Relaxed structures from a DFT study of these cases:
- tris(acetylacetonato)ruthenium adsorbed on amorphous MoO3 with 4.1 OH per nm² (a model of molybdenum's native oxide)
- the reaction O-H* + Ru(acac)3 → O-Ru(acac)2* + Hacac (Ru(acac)3 = tris(acetylacetonato)ruthenium) on amorphous MoO3 with 4.1 OH per nm² (a model of molybdenum's native oxide)

They can include metastable forms and reference structures, such as a clean host or a free molecule. Learned potentials proposed many of the starting structures, and made any amorphous part.

A slab (C15H27Mo24O81Ru, net moment 3 μB), relaxed in r2SCAN+rVV10 with the first 43 atoms held:
148
Lattice="13 0 0 -6.5 11.2583 0 0 0 35" pbc="T T F"
O -2.15 4.494 6
O -0.95 9.185 7.228
O 8.567 1.091 7.396
Mo -2.117 4.834 7.626
O -1.539 6.527 7.747
O 6.435 5.624 7.984
O 9.152 5.327 8.115
O -0.499 4.086 8.322
O 10.257 3.019 8.43
O 5.812 8.746 8.506
O 2.169 2.164 8.592
O 3.189 4.625 8.637
Mo -1.074 8.255 8.609
O 0.763 7.199 8.722
Mo 8.962 1.84 8.828
O 2.924 8.847 8.979
O 7.749 3.328 9.081
Mo 7.602 5.463 9.164
O -2.623 8.65 9.317
O 4.824 2.537 9.488
Mo 2.947 3.269 9.6
O 0.022 9.267 9.84
O 9.829 0.616 9.915
O -0.38 1.605 9.936
O 7.693 7.056 9.885
Mo 1.635 8.255 9.87
Mo -0.29 3.282 9.985
O -5.095 9.765 10.029
O 7.378 1.193 10.089
Mo 6.277 8.704 10.109
O -2.503 11.09 10.23
Mo 6.331 2.698 10.397
O 1.331 3.843 10.587
O 6.424 4.612 10.554
O -1.199 6.78 10.633
O 5.244 7.024 10.683
O 5.21 9.742 10.908
Mo -3.538 9.984 10.949
O 9.081 5.018 10.977
O -1.529 3.874 11.064
O 2.178 7.141 11.236
O 3.85 4.557 11.278
O 2.118 9.838 11.312
O 3.008 2.063 11.439
Mo 9.035 0.25 11.624
O 9.105 2.444 11.684
Mo 4.897 5.769 11.898
O -2.708 8.584 11.998
O 6 2.451 12.061
Mo 9.679 4.037 12.269
Mo -1.507 7.226 12.26
O -4.108 10.892 12.336
O 7.166 8.269 12.39
O 10.334 0.186 12.671
O 0.154 7.775 12.752
O 7.569 0.527 12.864
O -2.127 5.724 12.93
O 0.796 1.907 13.026
Mo 2.738 1.698 13.117
O 6.106 5.165 13.083
O 3.873 6.669 13.096
Mo 1.933 7.051 13.201
O 4.526 0.844 13.476
O 11.083 3.041 13.533
O 8.594 4.363 13.597
O 1.397 5.546 13.731
Mo 6.242 1.153 13.939
O 3.166 3.134 13.883
Mo 7.161 8.348 14.123
Mo -0.555 2.169 14.251
O -1.842 7.893 14.512
O 2.153 8.109 14.544
O 6.573 2.737 14.668
O 5.739 9.21 14.723
O -4.421 9.151 14.757
O 2.258 0.706 14.909
Mo 6.779 4.733 14.904
O 7.289 6.698 14.897
O 11.933 0.646 14.96
H 2.873 9.346 15.129
O 6.357 0.066 15.264
O 0.083 3.136 15.507
O 3.364 10.142 15.515
H -1.507 10.679 15.675
H 2.218 4.825 15.785
O 5.375 4.919 15.772
H -0.897 4.49 15.853
H 8.608 6.739 15.919
O -2.338 10.222 15.992
O -1.58 5.143 16.126
Mo -2.381 8.232 16.113
O 8.126 4.457 16.268
Mo 4.966 10.336 16.339
Mo -4.26 10.972 16.384
O -3.563 6.742 16.457
O -6.004 10.655 16.645
C 2.054 5.366 16.721
H 2.699 6.245 16.709
O 10.291 2.756 16.821
H 1.004 5.654 16.761
Mo 9.871 4.435 16.918
H 7.502 1.869 17.124
O -1.085 7.93 17.128
H 10.773 1.349 17.225
O 5.041 9.004 17.367
O -3.854 9.164 17.373
O 11.033 0.412 17.52
H 6.831 0.338 17.64
O 2.657 0.791 17.605
H -4.621 8.615 17.568
H 6.85 6.934 17.706
C 2.432 4.471 17.841
C 7.401 1.203 17.985
H 0.479 3.681 18.091
O 3.686 4.464 18.124
H 8.385 0.88 18.317
C 1.492 3.651 18.47
O 9.827 4.805 18.571
O 5.523 2.406 18.69
C 7.005 6.952 18.792
H 0.096 1.433 18.991
H 7.933 6.42 19.004
C 6.643 1.9 19.058
H 7.05 7.989 19.121
C 1.796 2.669 19.411
C 5.843 6.244 19.399
O 5.962 4.972 19.461
Ru 4.48 3.712 19.748
H 4.733 8.023 19.729
C 0.745 1.693 19.828
C 4.724 6.951 19.857
O 2.937 2.523 19.988
H 1.214 0.797 20.232
C 7.14 1.941 20.368
H 8.097 1.471 20.541
C 3.64 6.379 20.514
H 1.614 6.991 20.514
H 0.126 2.149 20.607
O 3.49 5.116 20.718
H 2.749 8.287 20.951
C 2.535 7.226 21.055
O 5.338 3.068 21.432
C 6.465 2.454 21.471
H 2.363 6.982 22.104
H 7.985 1.776 22.841
C 7.03 2.296 22.848
H 7.152 3.282 23.299
H 6.319 1.746 23.467

A slab (C15H27Mo24O81Ru, net moment 1 μB), relaxed in r2SCAN+rVV10 with the first 43 atoms held:
148
Lattice="13 0 0 -6.5 11.2583 0 0 0 35" pbc="T T F"
O -2.15 4.494 6
O -0.95 9.185 7.228
O 8.567 1.091 7.396
Mo -2.117 4.834 7.626
O -1.539 6.527 7.747
O 6.435 5.624 7.984
O 9.152 5.327 8.115
O -0.499 4.086 8.322
O 10.257 3.019 8.43
O 5.812 8.746 8.506
O 2.169 2.164 8.592
O 3.189 4.625 8.637
Mo -1.074 8.255 8.609
O 0.763 7.199 8.722
Mo 8.962 1.84 8.828
O 2.924 8.847 8.979
O 7.749 3.328 9.081
Mo 7.602 5.463 9.164
O -2.623 8.65 9.317
O 4.824 2.537 9.488
Mo 2.947 3.269 9.6
O 0.022 9.267 9.84
O 9.829 0.616 9.915
O -0.38 1.605 9.936
O 7.693 7.056 9.885
Mo 1.635 8.255 9.87
Mo -0.29 3.282 9.985
O -5.095 9.765 10.029
O 7.378 1.193 10.089
Mo 6.277 8.704 10.109
O -2.503 11.09 10.23
Mo 6.331 2.698 10.397
O 1.331 3.843 10.587
O 6.424 4.612 10.554
O -1.199 6.78 10.633
O 5.244 7.024 10.683
O 5.21 9.742 10.908
Mo -3.538 9.984 10.949
O 9.081 5.018 10.977
O -1.529 3.874 11.064
O 2.178 7.141 11.236
O 3.85 4.557 11.278
O 2.118 9.838 11.312
O 3.036 2.059 11.459
Mo 9.033 0.249 11.622
O 9.101 2.453 11.688
Mo 4.903 5.764 11.895
O -2.711 8.587 11.982
O 5.967 2.436 12.054
Mo 9.677 4.04 12.272
Mo -1.505 7.234 12.257
O -4.094 10.892 12.348
O 7.148 8.273 12.394
O 10.331 0.198 12.673
O 7.555 0.535 12.818
O 0.157 7.765 12.758
O -2.127 5.743 12.942
O 0.817 1.962 13.01
Mo 2.756 1.693 13.134
O 6.103 5.155 13.088
O 3.883 6.673 13.093
Mo 1.945 7.048 13.199
O 11.094 3.06 13.528
O 4.51 0.773 13.618
O 8.597 4.377 13.6
O 1.417 5.539 13.73
O 3.218 3.117 13.899
Mo 6.281 1.144 13.971
Mo 7.095 8.363 14.126
Mo -0.533 2.205 14.243
O -1.879 8.01 14.461
O 2.152 8.112 14.539
O 6.607 2.743 14.676
O 5.666 9.236 14.686
O -4.494 9.157 14.794
O 2.115 0.746 14.917
Mo 6.774 4.742 14.911
O 7.222 6.719 14.906
O 11.937 0.686 14.957
H -2.225 10.735 14.956
H 2.806 9.419 15.058
O 6.543 0.075 15.25
O 3.286 10.242 15.396
O 0.073 3.188 15.502
H -0.922 4.558 15.834
O 5.372 4.878 15.791
H 2.038 4.954 15.843
O -2.466 10.379 15.835
H 8.583 6.823 15.908
O -1.595 5.218 16.115
Mo -2.438 8.361 16.051
O 8.139 4.525 16.273
Mo 4.859 10.375 16.288
O -3.58 6.86 16.431
Mo -4.39 11.039 16.412
H 2.573 6.385 16.721
O -6.11 10.624 16.677
C 1.919 5.515 16.774
H 0.875 5.816 16.848
O 10.295 2.847 16.928
Mo 9.87 4.524 16.945
H 7.406 1.998 17.099
O -1.14 8.108 17.075
H 10.711 1.39 17.236
O 4.85 9.016 17.28
O -3.803 9.311 17.413
O 10.923 0.431 17.487
H 6.618 0.513 17.579
O 2.483 0.886 17.623
H 6.762 7.069 17.631
H -4.517 8.742 17.72
C 7.253 1.323 17.945
C 2.328 4.634 17.893
H 0.384 3.833 18.186
O 3.584 4.644 18.155
H 8.21 0.921 18.268
C 1.404 3.809 18.546
O 9.815 4.974 18.579
O 5.426 2.574 18.689
C 6.925 7.127 18.713
H 7.863 6.616 18.938
C 6.547 2.055 19.029
H 6.952 8.177 19.005
H -0.169 1.861 19.323
O 5.898 5.152 19.42
C 5.782 6.425 19.363
C 1.73 2.848 19.496
H 4.696 8.209 19.74
Ru 4.423 3.896 19.761
C 4.686 7.137 19.864
H 1.151 0.881 20.009
C 0.703 1.874 19.972
O 2.89 2.707 20.043
C 7.092 2.117 20.32
H 8.049 1.639 20.469
C 3.619 6.57 20.552
H 1.599 7.198 20.628
O 3.464 5.307 20.752
H 0.397 2.142 20.986
H 2.759 8.482 21.029
C 2.54 7.423 21.136
C 6.459 2.656 21.435
O 5.332 3.272 21.424
H 2.405 7.174 22.19
H 8.012 1.98 22.767
C 7.076 2.531 22.793
H 7.252 3.53 23.197
H 6.374 2.033 23.463

A slab (C15H27Mo24O81Ru, net moment 1 μB), relaxed in r2SCAN+rVV10 with the first 43 atoms held:
148
Lattice="13 0 0 -6.5 11.2583 0 0 0 35" pbc="T T F"
O -2.15 4.494 6
O -0.95 9.185 7.228
O 8.567 1.091 7.396
Mo -2.117 4.834 7.626
O -1.539 6.527 7.747
O 6.435 5.624 7.984
O 9.152 5.327 8.115
O -0.499 4.086 8.322
O 10.257 3.019 8.43
O 5.812 8.746 8.506
O 2.169 2.164 8.592
O 3.189 4.625 8.637
Mo -1.074 8.255 8.609
O 0.763 7.199 8.722
Mo 8.962 1.84 8.828
O 2.924 8.847 8.979
O 7.749 3.328 9.081
Mo 7.602 5.463 9.164
O -2.623 8.65 9.317
O 4.824 2.537 9.488
Mo 2.947 3.269 9.6
O 0.022 9.267 9.84
O 9.829 0.616 9.915
O -0.38 1.605 9.936
O 7.693 7.056 9.885
Mo 1.635 8.255 9.87
Mo -0.29 3.282 9.985
O -5.095 9.765 10.029
O 7.378 1.193 10.089
Mo 6.277 8.704 10.109
O -2.503 11.09 10.23
Mo 6.331 2.698 10.397
O 1.331 3.843 10.587
O 6.424 4.612 10.554
O -1.199 6.78 10.633
O 5.244 7.024 10.683
O 5.21 9.742 10.908
Mo -3.538 9.984 10.949
O 9.081 5.018 10.977
O -1.529 3.874 11.064
O 2.178 7.141 11.236
O 3.85 4.557 11.278
O 2.118 9.838 11.312
O 3.037 2.053 11.451
Mo 9.037 0.248 11.623
O 9.09 2.45 11.704
Mo 4.906 5.762 11.888
O -2.714 8.586 11.97
O 5.974 2.435 12.053
Mo 9.669 4.043 12.281
Mo -1.508 7.231 12.258
O 7.125 8.275 12.427
O -4.087 10.892 12.354
O 10.335 0.189 12.67
O 7.558 0.514 12.831
O 0.157 7.738 12.77
O -2.137 5.744 12.935
O 0.85 2.023 13.027
Mo 2.765 1.694 13.132
O 6.108 5.125 13.086
O 3.908 6.68 13.084
Mo 1.962 7.081 13.213
O 11.102 3.107 13.51
O 4.549 0.739 13.588
O 8.595 4.394 13.612
O 3.315 3.093 13.884
O 1.48 5.606 13.861
Mo 6.293 1.139 13.975
Mo -0.52 2.272 14.248
Mo 7.037 8.367 14.157
O -1.911 8.004 14.427
O 2.196 8.226 14.474
O 6.587 2.778 14.642
O 5.625 9.273 14.685
H -2.277 10.71 14.83
O 11.94 0.75 14.928
O 2.157 0.764 14.917
Mo 6.717 4.733 14.9
O 7.088 6.715 14.908
O -4.534 9.113 14.876
H 2.849 9.526 15.021
O 6.567 0.134 15.299
O 3.298 10.331 15.423
O 0.063 3.249 15.516
O -2.483 10.371 15.726
O 5.301 4.842 15.767
H -0.89 4.649 15.873
H 8.446 6.855 16.039
Mo -2.526 8.359 15.999
O -1.619 5.28 16.072
O 8.035 4.566 16.249
Mo 4.88 10.46 16.311
O -3.639 6.816 16.386
Mo -4.384 11.027 16.406
O -6.131 10.689 16.612
O 10.22 2.882 16.681
H 4.694 1.908 16.813
Mo 9.836 4.557 16.838
H 1.351 8.566 16.932
O -1.261 8.115 17.06
H 10.695 1.474 17.153
H 6.401 1.794 17.226
O 4.852 9.128 17.337
O -3.822 9.331 17.397
O 10.935 0.547 17.475
O 2.482 0.84 17.648
C 5.431 2.141 17.586
H 5.44 3.217 17.735
C 1.626 8.265 17.948
H 2.713 8.211 17.992
H 1.171 7.294 18.13
H -3.421 9.434 18.294
O 9.818 4.866 18.502
H 2.732 10.606 18.609
O 5.246 0.143 18.806
C 5.076 1.414 18.836
C 1.09 9.281 18.894
H 8.822 7.064 19.018
C 1.805 10.462 19.146
O -0.027 8.997 19.453
H 7.794 8.376 19.584
H 9.822 1.221 19.812
H 4.405 3.177 19.801
C 4.563 2.117 19.933
C 8.504 7.613 19.909
O -2.8 9.246 19.889
C 7.991 0.139 20.124
H 8.387 2.222 20.106
C 8.901 1.297 20.384
Ru -1.142 10.281 20.43
C -3.302 8.25 20.537
H 8.022 6.913 20.586
O 6.948 0.091 20.885
C 4.099 1.542 21.112
O 4.232 0.304 21.429
H 9.122 1.361 21.45
C -2.798 7.75 21.737
H 3.315 3.41 21.839
C 3.356 2.361 22.119
O -0.932 9.19 22.098
H 2.338 1.975 22.208
H -3.321 6.905 22.16
C -1.681 8.215 22.438
H 3.829 2.254 23.096
H -0.239 7.226 23.639
C -1.278 7.549 23.718
H -1.91 6.697 23.957
H -1.325 8.277 24.53

A slab (C15H27Mo24O81Ru, net moment 3 μB), relaxed in r2SCAN+rVV10 with the first 43 atoms held:
148
Lattice="13 0 0 -6.5 11.2583 0 0 0 35" pbc="T T F"
O -2.15 4.494 6
O -0.95 9.185 7.228
O 8.567 1.091 7.396
Mo -2.117 4.834 7.626
O -1.539 6.527 7.747
O 6.435 5.624 7.984
O 9.152 5.327 8.115
O -0.499 4.086 8.322
O 10.257 3.019 8.43
O 5.812 8.746 8.506
O 2.169 2.164 8.592
O 3.189 4.625 8.637
Mo -1.074 8.255 8.609
O 0.763 7.199 8.722
Mo 8.962 1.84 8.828
O 2.924 8.847 8.979
O 7.749 3.328 9.081
Mo 7.602 5.463 9.164
O -2.623 8.65 9.317
O 4.824 2.537 9.488
Mo 2.947 3.269 9.6
O 0.022 9.267 9.84
O 9.829 0.616 9.915
O -0.38 1.605 9.936
O 7.693 7.056 9.885
Mo 1.635 8.255 9.87
Mo -0.29 3.282 9.985
O -5.095 9.765 10.029
O 7.378 1.193 10.089
Mo 6.277 8.704 10.109
O -2.503 11.09 10.23
Mo 6.331 2.698 10.397
O 1.331 3.843 10.587
O 6.424 4.612 10.554
O -1.199 6.78 10.633
O 5.244 7.024 10.683
O 5.21 9.742 10.908
Mo -3.538 9.984 10.949
O 9.081 5.018 10.977
O -1.529 3.874 11.064
O 2.178 7.141 11.236
O 3.85 4.557 11.278
O 2.118 9.838 11.312
O 3.036 2.058 11.459
Mo 9.037 0.248 11.624
O 9.106 2.451 11.687
Mo 4.904 5.764 11.895
O -2.711 8.586 11.982
O 5.969 2.436 12.055
Mo 9.679 4.041 12.271
Mo -1.505 7.232 12.257
O -4.093 10.892 12.348
O 7.149 8.274 12.394
O 10.335 0.194 12.673
O 7.561 0.538 12.82
O 0.155 7.763 12.758
O -2.127 5.739 12.941
O 0.82 1.962 13.011
Mo 2.759 1.693 13.134
O 6.104 5.156 13.087
O 3.884 6.672 13.093
Mo 1.945 7.048 13.198
O 11.097 3.059 13.528
O 4.512 0.772 13.617
O 8.598 4.375 13.6
O 1.418 5.539 13.73
O 3.222 3.118 13.898
Mo 6.284 1.144 13.971
Mo 7.098 8.362 14.127
Mo -0.531 2.204 14.244
O -1.88 8.005 14.461
O 2.152 8.114 14.537
O 6.607 2.742 14.678
O 5.669 9.234 14.689
O -4.491 9.157 14.794
O 2.12 0.746 14.918
Mo 6.777 4.742 14.91
O 7.227 6.718 14.905
O 11.941 0.686 14.958
H -2.222 10.732 14.954
H 2.809 9.42 15.061
O 6.545 0.074 15.248
O 3.289 10.242 15.401
O 0.076 3.189 15.503
H -0.918 4.559 15.832
O 5.375 4.879 15.79
H 2.061 4.969 15.838
O -2.462 10.376 15.834
H 8.585 6.821 15.91
O -1.593 5.218 16.114
Mo -2.436 8.358 16.051
O 8.142 4.523 16.272
Mo 4.863 10.376 16.29
O -3.579 6.858 16.434
Mo -4.385 11.037 16.412
H 2.58 6.394 16.736
O -6.105 10.626 16.678
C 1.93 5.52 16.774
H 0.883 5.815 16.841
O 10.299 2.844 16.92
Mo 9.873 4.522 16.943
H 7.411 1.983 17.108
O -1.137 8.105 17.073
H 10.714 1.391 17.235
O 4.857 9.018 17.285
O -3.799 9.309 17.413
O 10.929 0.433 17.489
H 6.62 0.498 17.58
O 2.491 0.884 17.623
H 6.766 7.053 17.636
H -4.513 8.741 17.721
C 2.333 4.63 17.887
C 7.254 1.306 17.952
H 0.389 3.823 18.164
O 3.589 4.635 18.153
H 8.209 0.902 18.278
C 1.407 3.8 18.529
O 9.819 4.967 18.578
O 5.427 2.562 18.689
C 6.926 7.114 18.719
H 7.864 6.604 18.947
C 6.544 2.036 19.034
H 6.951 8.164 19.009
H -0.097 1.741 19.202
O 5.899 5.138 19.426
C 5.782 6.411 19.366
C 1.73 2.832 19.475
H 4.691 8.194 19.733
Ru 4.421 3.883 19.76
C 0.699 1.855 19.935
C 4.682 7.122 19.859
O 2.886 2.693 20.03
H 1.174 0.894 20.123
C 7.079 2.089 20.329
H 8.032 1.604 20.483
C 3.614 6.556 20.547
H 1.593 7.181 20.612
O 3.458 5.293 20.748
H 0.266 2.21 20.875
H 2.75 8.469 21.014
C 2.532 7.41 21.124
C 6.443 2.629 21.442
O 5.32 3.252 21.425
H 2.392 7.164 22.177
H 7.994 1.958 22.779
C 7.047 2.49 22.804
H 7.196 3.483 23.231
H 6.348 1.963 23.456

A slab (C15H27Mo24O81Ru, net moment 1 μB), relaxed in r2SCAN+rVV10 with the first 43 atoms held:
148
Lattice="13 0 0 -6.5 11.2583 0 0 0 35" pbc="T T F"
O -2.15 4.494 6
O -0.95 9.185 7.228
O 8.567 1.091 7.396
Mo -2.117 4.834 7.626
O -1.539 6.527 7.747
O 6.435 5.624 7.984
O 9.152 5.327 8.115
O -0.499 4.086 8.322
O 10.257 3.019 8.43
O 5.812 8.746 8.506
O 2.169 2.164 8.592
O 3.189 4.625 8.637
Mo -1.074 8.255 8.609
O 0.763 7.199 8.722
Mo 8.962 1.84 8.828
O 2.924 8.847 8.979
O 7.749 3.328 9.081
Mo 7.602 5.463 9.164
O -2.623 8.65 9.317
O 4.824 2.537 9.488
Mo 2.947 3.269 9.6
O 0.022 9.267 9.84
O 9.829 0.616 9.915
O -0.38 1.605 9.936
O 7.693 7.056 9.885
Mo 1.635 8.255 9.87
Mo -0.29 3.282 9.985
O -5.095 9.765 10.029
O 7.378 1.193 10.089
Mo 6.277 8.704 10.109
O -2.503 11.09 10.23
Mo 6.331 2.698 10.397
O 1.331 3.843 10.587
O 6.424 4.612 10.554
O -1.199 6.78 10.633
O 5.244 7.024 10.683
O 5.21 9.742 10.908
Mo -3.538 9.984 10.949
O 9.081 5.018 10.977
O -1.529 3.874 11.064
O 2.178 7.141 11.236
O 3.85 4.557 11.278
O 2.118 9.838 11.312
O 3.037 2.054 11.453
Mo 9.031 0.249 11.624
O 9.09 2.451 11.704
Mo 4.907 5.763 11.889
O -2.722 8.58 11.962
O 5.973 2.44 12.054
Mo 9.676 4.042 12.277
Mo -1.509 7.232 12.257
O 7.096 8.255 12.386
O -4.084 10.895 12.353
O 10.333 0.193 12.666
O 7.553 0.518 12.845
O 0.16 7.74 12.762
O -2.134 5.742 12.936
O 0.843 2.008 13.015
Mo 2.757 1.691 13.132
O 6.109 5.14 13.106
O 3.905 6.675 13.079
Mo 1.953 7.069 13.214
O 11.108 3.097 13.511
O 4.553 0.745 13.595
O 8.605 4.394 13.611
O 1.469 5.586 13.845
O 3.299 3.091 13.885
Mo 6.29 1.163 13.982
Mo 7.051 8.369 14.119
Mo -0.519 2.251 14.247
O -1.892 8.02 14.394
O 2.188 8.194 14.489
O 6.586 2.816 14.634
O -4.526 9.161 14.746
O 5.636 9.254 14.683
H -2.271 10.713 14.828
O 11.954 0.725 14.927
O 2.143 0.757 14.919
Mo 6.756 4.751 14.909
O 7.17 6.721 14.9
H 2.825 9.5 15.039
O 6.565 0.19 15.327
O 3.292 10.321 15.386
O 0.087 3.222 15.511
O -2.468 10.367 15.724
H -0.816 4.623 15.85
O 5.36 4.885 15.806
H 8.556 6.854 15.962
Mo -2.435 8.362 15.995
O -1.522 5.276 16.07
O 8.081 4.591 16.233
Mo 4.859 10.427 16.297
O -3.543 6.805 16.352
Mo -4.387 11.011 16.401
O 10.272 2.888 16.607
O -6.123 10.655 16.636
Mo 9.909 4.561 16.8
O -1.111 8.132 16.984
H 10.712 1.441 17.139
O 4.822 9.085 17.305
O -3.798 9.276 17.285
H 5.416 0.096 17.517
O 10.93 0.515 17.459
O 2.498 0.817 17.643
H 0.196 6.271 17.743
H 7.437 6.313 18.09
H -3.986 8.887 18.18
H 6.844 7.964 18.319
C 5.561 0.555 18.494
H 5.298 1.61 18.454
O 9.894 4.836 18.466
H 6.626 0.458 18.728
C 0.403 5.958 18.77
C 7.064 7.027 18.831
H -0.153 5.034 18.933
H 1.47 5.786 18.884
H 6.146 6.622 19.251
O -1.721 9.804 19.397
C -1.727 11.079 19.525
O -3.984 8.094 19.604
C -0.102 7.012 19.695
O -1.373 7.083 19.801
C 8.115 7.214 19.874
H 1.845 7.69 20.209
C 0.792 7.829 20.406
C 4.089 0.507 20.535
H 4.111 1.586 20.491
Ru -2.353 8.51 20.745
C 8.089 6.443 21.034
H 7.271 5.743 21.123
C 0.444 8.719 21.416
C -3.224 11.182 21.503
O -3.379 9.919 21.681
O -0.756 8.98 21.803
H 2.502 9.194 21.841
C 9.034 6.445 22.064
O -2.927 7.18 22.133
H 1.342 10.515 22.105
H 1.4 0.602 22.222
C 1.503 9.439 22.192
H 2.672 1.836 22.291
C 2.459 0.778 22.422
H 9.702 4.794 23.211
H 7.934 4.954 23.174
C 8.871 5.502 23.218
H 1.415 9.186 23.25
H 2.646 0.486 23.456
H 8.931 6.06 24.153

A slab (H6Mo24O75), relaxed in r2SCAN+rVV10 with the first 43 atoms held:
105
Lattice="13 0 0 -6.5 11.2583 0 0 0 35" pbc="T T F"
O -2.151 4.494 6
O -0.95 9.185 7.228
O 8.567 1.091 7.396
Mo -2.117 4.834 7.626
O -1.539 6.527 7.747
O 6.435 5.624 7.984
O 9.152 5.327 8.115
O -0.499 4.087 8.322
O 10.257 3.019 8.429
O 5.813 8.746 8.506
O 2.169 2.164 8.592
O 3.189 4.625 8.637
Mo -1.074 8.255 8.609
O 0.763 7.199 8.722
Mo 8.963 1.84 8.828
O 2.924 8.847 8.979
O 7.749 3.328 9.081
Mo 7.602 5.463 9.164
O -2.623 8.65 9.317
O 4.824 2.537 9.488
Mo 2.947 3.269 9.6
O 0.022 9.267 9.84
O 9.829 0.616 9.915
O -0.38 1.605 9.936
O 7.693 7.056 9.885
Mo 1.635 8.255 9.87
Mo -0.291 3.282 9.985
O -5.095 9.765 10.029
O 7.378 1.193 10.089
Mo 6.277 8.704 10.109
O -2.503 11.09 10.23
Mo 6.331 2.698 10.397
O 1.331 3.843 10.587
O 6.424 4.612 10.554
O -1.199 6.78 10.633
O 5.244 7.024 10.683
O 5.21 9.742 10.908
Mo -3.538 9.984 10.949
O 9.081 5.018 10.977
O -1.529 3.874 11.064
O 2.178 7.141 11.236
O 3.85 4.557 11.278
O 2.118 9.838 11.312
O 3.029 2.054 11.416
Mo 9.021 0.253 11.626
O 9.079 2.44 11.681
Mo 4.907 5.759 11.89
O -2.701 8.586 12.001
O 6 2.466 12.061
Mo 9.678 4.028 12.265
Mo -1.522 7.21 12.261
O -4.09 10.904 12.335
O 7.192 8.316 12.374
O 10.319 0.191 12.67
O 0.13 7.73 12.803
O 7.547 0.519 12.887
O -2.127 5.698 12.913
O 0.826 1.991 12.988
Mo 2.744 1.726 13.105
O 6.11 5.102 13.094
O 3.906 6.664 13.074
Mo 1.941 7.059 13.213
O 4.573 0.846 13.492
O 11.08 3.046 13.493
O 8.613 4.37 13.604
O 3.253 3.154 13.827
O 1.47 5.571 13.835
Mo 6.255 1.206 13.964
Mo 7.184 8.382 14.113
Mo -0.533 2.218 14.226
O -2.001 7.804 14.53
O 2.202 8.17 14.49
O 6.571 2.866 14.618
O 5.773 9.249 14.699
O 7.231 6.689 14.781
O -4.408 9.173 14.78
O 11.982 0.691 14.93
O 2.251 0.773 14.863
Mo 6.798 4.791 14.896
H 2.93 9.407 15.133
O 6.404 0.246 15.367
O 0.074 3.213 15.467
O 3.408 10.211 15.492
H -0.841 4.61 15.77
O 5.394 4.964 15.772
H -1.483 10.774 15.842
O -2.351 10.302 15.919
O -1.588 5.214 16.006
Mo -2.417 8.317 16.117
O 8.071 4.578 16.206
Mo 5 10.389 16.347
Mo -4.248 11.08 16.378
O 10.228 2.78 16.553
O -5.983 10.746 16.627
O -3.51 6.804 16.738
Mo 9.912 4.449 16.785
O -1.025 8.163 17.021
H 10.756 1.352 17.195
O 5.107 9.044 17.336
O -3.872 9.275 17.389
O 11.045 0.455 17.518
O 2.672 0.925 17.559
H -4.71 8.835 17.571
H -3.787 6.903 17.658
O 9.926 4.696 18.451
